Relaxed structures: P63/mmc Mg(0001) on P-6m2 MoP(10-11)

15 cells of Mg(0001) on 9 of MoP(10-11), with [11-20] along [4-51-3]; the film is strained by −0.7% and −3.3% in the plane and +1.0% along its normal. The learned potential PET-MAD placed the film on the substrate, for up to three pairs of terminations. DFT then relaxed up to 6 Å on each side of the interface, with the rest of the substrate held and the rest of the film rigid, and the same atoms of each slab alone.

The interface (Mg75Mo54P54), relaxed in r2SCAN+rVV10:
183
Lattice="-8.073 -4.2347 0 4.8438 -12.7042 0 0 0 38.4" pbc="T T F"
P -3.231 -15.765 7.438
P -4.846 -11.53 7.438
P -1.617 -11.53 7.438
P 1.612 -11.53 7.438
P -6.461 -7.296 7.438
P -3.231 -7.295 7.438
P -0.002 -7.296 7.438
P -4.846 -3.061 7.438
P -1.617 -3.061 7.438
Mo -3.231 -13.321 7.948
Mo -0.002 -13.321 7.948
Mo 3.227 -13.321 7.948
Mo -4.846 -9.086 7.948
Mo -1.617 -9.086 7.948
Mo 1.613 -9.086 7.948
Mo -6.46 -4.851 7.948
Mo -3.231 -4.851 7.948
Mo -0.002 -4.851 7.948
P -1.617 -13.968 9.578
P 1.612 -13.968 9.578
P -3.232 -9.734 9.578
P -0.003 -9.734 9.578
P 3.226 -9.734 9.578
P -4.847 -5.499 9.578
P -1.617 -5.499 9.578
P 1.612 -5.499 9.578
P -0.003 -1.264 9.578
Mo -3.231 -15.801 9.939
Mo -4.846 -11.566 9.939
Mo -1.617 -11.566 9.939
Mo 1.613 -11.566 9.939
Mo -6.46 -7.331 9.939
Mo -3.231 -7.331 9.939
Mo -0.002 -7.331 9.939
Mo -4.846 -3.096 9.939
Mo -1.617 -3.096 9.939
P -3.232 -12.168 11.671
P -0.003 -12.168 11.671
P 3.227 -12.168 11.671
P -4.847 -7.934 11.671
P -1.617 -7.934 11.671
P 1.612 -7.934 11.671
P -6.461 -3.699 11.671
P -3.232 -3.699 11.671
P -0.003 -3.699 11.671
Mo -1.616 -13.98 12.028
Mo 1.614 -13.98 12.028
Mo -3.23 -9.745 12.028
Mo -0.001 -9.745 12.028
Mo 3.228 -9.745 12.028
Mo -4.845 -5.511 12.028
Mo -1.616 -5.511 12.028
Mo 1.613 -5.511 12.028
Mo -0.001 -1.276 12.028
P -3.227 -14.556 13.787
P 0.003 -14.557 13.787
P -4.842 -10.322 13.792
P -1.613 -10.326 13.782
P 1.62 -10.325 13.78
P -6.457 -6.085 13.787
P -3.231 -6.091 13.78
P 0.005 -6.093 13.782
P -1.613 -1.863 13.783
Mo -3.228 -12.139 14.118
Mo 0.004 -12.137 14.109
Mo 3.235 -12.143 14.109
Mo -4.845 -7.903 14.111
Mo -1.615 -7.904 14.107
Mo 1.626 -7.907 14.114
Mo -6.455 -3.666 14.111
Mo -3.23 -3.673 14.114
Mo 0.005 -3.672 14.114
P -1.605 -12.741 15.843
P 1.622 -12.748 15.83
P -3.236 -8.519 15.833
P 0.01 -8.508 15.829
P -1.612 -4.3 15.843
P 0.006 -0.042 15.834
P -6.446 -8.499 15.855
P 3.235 -8.504 15.876
P -4.849 -4.26 15.857
Mo 0.011 -14.551 16.225
Mo -3.224 -14.548 16.232
Mo -4.85 -10.323 16.236
Mo -1.607 -10.321 16.217
Mo 1.623 -10.316 16.224
Mo -6.453 -6.079 16.228
Mo -3.26 -6.088 16.217
Mo 0.028 -6.087 16.218
Mo -1.614 -1.871 16.222
P -1.633 -6.759 17.969
P -1.643 -15.174 18.134
P -3.203 -11.006 18.099
P 3.231 -10.985 18.07
P 0.049 -10.946 18.092
P -3.171 -2.542 18.121
P -0.037 -2.539 18.073
Mo -1.53 -12.767 18.198
Mo 1.624 -12.806 18.18
Mo -3.252 -8.568 18.188
Mo 3.227 -8.551 18.247
Mo -6.396 -8.531 18.211
Mo -0.034 -8.548 18.179
P -4.822 -6.691 18.203
P 1.592 -6.742 18.189
Mo -1.607 -4.377 18.205
Mo -4.9 -4.278 18.214
Mo -0.001 -0.099 18.184
Mg 0.262 -14.533 20.14
Mg -1.756 -9.917 20.167
Mg -6.912 -6.28 20.237
Mg -4.72 -10.799 20.252
Mg 3.218 -13.265 20.508
Mg 3.27 -10.317 20.545
Mg -1.824 -6.921 20.463
Mg 0.592 -5.289 20.501
Mg -2.09 -16.108 20.602
Mg 0.511 -11.665 20.566
Mg -4.603 -8.021 20.612
Mg -2.43 -12.879 20.739
Mg 1.039 -8.419 20.68
Mg -4.168 -4.993 20.726
Mg -1.715 -3.473 20.762
Mg -1.262 -14.489 23.103
Mg 1.441 -13.133 23.109
Mg -1.204 -11.408 23.136
Mg -3.717 -9.736 23.065
Mg -1.026 -8.329 23.128
Mg -6.367 -7.998 23.094
Mg 1.631 -6.823 23.14
Mg -3.967 -12.8 23.203
Mg 4.135 -11.677 23.153
Mg 1.509 -10.06 23.177
Mg -3.617 -6.634 23.177
Mg -0.984 -5.208 23.166
Mg -6.172 -4.93 23.175
Mg -3.529 -3.443 23.214
Mg -0.78 -2.051 23.164
Mg -2.177 -16.039 25.736
Mg 0.514 -14.627 25.736
Mg 3.205 -13.216 25.736
Mg -2.069 -12.933 25.736
Mg 0.622 -11.522 25.736
Mg -4.653 -11.239 25.736
Mg 3.313 -10.11 25.736
Mg -1.962 -9.828 25.736
Mg 0.729 -8.416 25.736
Mg -4.545 -8.134 25.736
Mg -1.854 -6.722 25.736
Mg -7.128 -6.44 25.736
Mg 0.837 -5.311 25.736
Mg -4.437 -5.029 25.736
Mg -1.746 -3.617 25.736
Mg -1.271 -14.507 28.354
Mg 1.42 -13.096 28.354
Mg -3.854 -12.813 28.354
Mg 4.111 -11.684 28.354
Mg -1.163 -11.402 28.354
Mg 1.528 -9.99 28.354
Mg -3.746 -9.708 28.354
Mg -1.055 -8.296 28.354
Mg -6.33 -8.014 28.354
Mg 1.636 -6.885 28.354
Mg -3.639 -6.602 28.354
Mg -0.948 -5.191 28.354
Mg -6.222 -4.908 28.354
Mg -3.531 -3.497 28.354
Mg -0.84 -2.085 28.354
Mg -2.178 -16.038 30.995
Mg 0.514 -14.626 30.995
Mg 3.204 -13.215 30.995
Mg -2.07 -12.932 30.995
Mg 0.621 -11.521 30.995
Mg -4.653 -11.239 30.995
Mg 3.312 -10.109 30.995
Mg -1.962 -9.827 30.995
Mg 0.729 -8.415 30.995
Mg -4.546 -8.133 30.995
Mg -1.855 -6.721 30.995
Mg -7.129 -6.439 30.995
Mg 0.836 -5.31 30.995
Mg -4.438 -5.028 30.995
Mg -1.747 -3.616 30.995

The strained slab of P63/mmc Mg(0001) alone (Mg75), relaxed in r2SCAN+rVV10:
75
Lattice="-8.073 -4.2347 0 4.8438 -12.7042 0 0 0 24" pbc="T T F"
Mg 0.537 -14.647 6.748
Mg 3.227 -13.235 6.747
Mg -2.044 -12.952 6.749
Mg 0.645 -11.542 6.746
Mg -1.937 -9.849 6.748
Mg 0.756 -8.435 6.749
Mg -4.521 -8.154 6.748
Mg -1.829 -6.743 6.747
Mg 0.862 -5.331 6.745
Mg -1.722 -3.639 6.742
Mg -2.155 -16.059 6.75
Mg -4.628 -11.26 6.752
Mg 3.341 -10.132 6.75
Mg -7.104 -6.46 6.759
Mg -4.414 -5.048 6.75
Mg -1.255 -14.527 9.387
Mg 1.435 -13.115 9.389
Mg -3.838 -12.835 9.388
Mg 4.128 -11.706 9.389
Mg -1.146 -11.42 9.391
Mg 1.546 -10.012 9.387
Mg -3.729 -9.725 9.39
Mg -1.039 -8.315 9.385
Mg -6.314 -8.033 9.39
Mg 1.651 -6.903 9.388
Mg -3.623 -6.621 9.388
Mg -0.933 -5.21 9.384
Mg -6.208 -4.927 9.392
Mg -3.516 -3.515 9.387
Mg -0.824 -2.106 9.384
Mg -2.154 -16.063 11.999
Mg 0.537 -14.652 11.999
Mg 3.228 -13.24 11.999
Mg -2.046 -12.958 11.999
Mg 0.645 -11.546 11.999
Mg -4.63 -11.264 11.999
Mg 3.336 -10.134 11.999
Mg -1.939 -9.852 11.999
Mg 0.752 -8.441 11.999
Mg -4.522 -8.158 11.999
Mg -1.831 -6.747 11.999
Mg -7.105 -6.464 11.999
Mg 0.86 -5.335 11.999
Mg -4.414 -5.053 11.999
Mg -1.723 -3.641 11.999
Mg -1.248 -14.531 14.617
Mg 1.443 -13.12 14.617
Mg -3.831 -12.837 14.617
Mg 4.134 -11.708 14.617
Mg -1.14 -11.426 14.617
Mg 1.551 -10.014 14.617
Mg -3.723 -9.732 14.617
Mg -1.032 -8.32 14.617
Mg -6.307 -8.038 14.617
Mg 1.659 -6.909 14.617
Mg -3.616 -6.626 14.617
Mg -0.925 -5.215 14.617
Mg -6.199 -4.933 14.617
Mg -3.508 -3.521 14.617
Mg -0.817 -2.109 14.617
Mg -2.155 -16.062 17.258
Mg 0.537 -14.651 17.258
Mg 3.228 -13.239 17.258
Mg -2.047 -12.957 17.258
Mg 0.644 -11.545 17.258
Mg -4.63 -11.263 17.258
Mg 3.335 -10.133 17.258
Mg -1.939 -9.851 17.258
Mg 0.752 -8.44 17.258
Mg -4.523 -8.157 17.258
Mg -1.832 -6.746 17.258
Mg -7.106 -6.463 17.258
Mg 0.859 -5.334 17.258
Mg -4.415 -5.052 17.258
Mg -1.724 -3.64 17.258
